Relaxed structures: Fm-3m Pd(100) on Fm-3m ScAs(100)

2 cells of Pd(100) on 1 of ScAs(100), with [010] along [011]; the film is strained by −0.8% and −0.8% in the plane and +1.3% along its normal. The learned potential PET-MAD placed the film on the substrate, for up to three pairs of terminations. DFT then relaxed up to 6 Å on each side of the interface, with the rest of the substrate held and the rest of the film rigid, and the same atoms of each slab alone.

The interface (As5Pd12Sc5), relaxed in r2SCAN+rVV10:
22
Lattice="3.868 0 0 0 3.868 0 0 0 35.84" pbc="T T F"
As 1.936 1.936 6.565
Sc 3.866 0.005 6.745
As 3.867 0.001 9.384
Sc 1.934 1.936 9.363
Sc 0 0 12.102
As 1.934 1.934 12.102
As 3.866 0.001 14.801
Sc 1.932 1.935 14.835
Sc 3.865 0.002 17.445
As 1.93 1.937 17.666
Pd 1.929 0.004 19.484
Pd 3.863 1.938 19.484
Pd 1.928 1.938 21.476
Pd 3.862 0.004 21.555
Pd 1.928 0.004 23.492
Pd 3.862 1.938 23.492
Pd 3.862 0.004 25.455
Pd 1.928 1.938 25.455
Pd 1.927 0.002 27.411
Pd 3.861 1.937 27.411
Pd 3.861 0.002 29.354
Pd 1.927 1.936 29.354

The strained slab of Fm-3m Pd(100) alone (Pd12), relaxed in r2SCAN+rVV10:
12
Lattice="3.868 0 0 0 3.868 0 0 0 23.04" pbc="T T F"
Pd 1.918 0.006 6.62
Pd 3.852 1.939 6.62
Pd 3.852 0.006 8.579
Pd 1.917 1.94 8.578
Pd 1.917 0.006 10.541
Pd 3.851 1.94 10.541
Pd 3.851 0.006 12.496
Pd 1.917 1.94 12.496
Pd 1.916 0.004 14.452
Pd 3.85 1.938 14.452
Pd 3.85 0.004 16.395
Pd 1.916 1.938 16.395
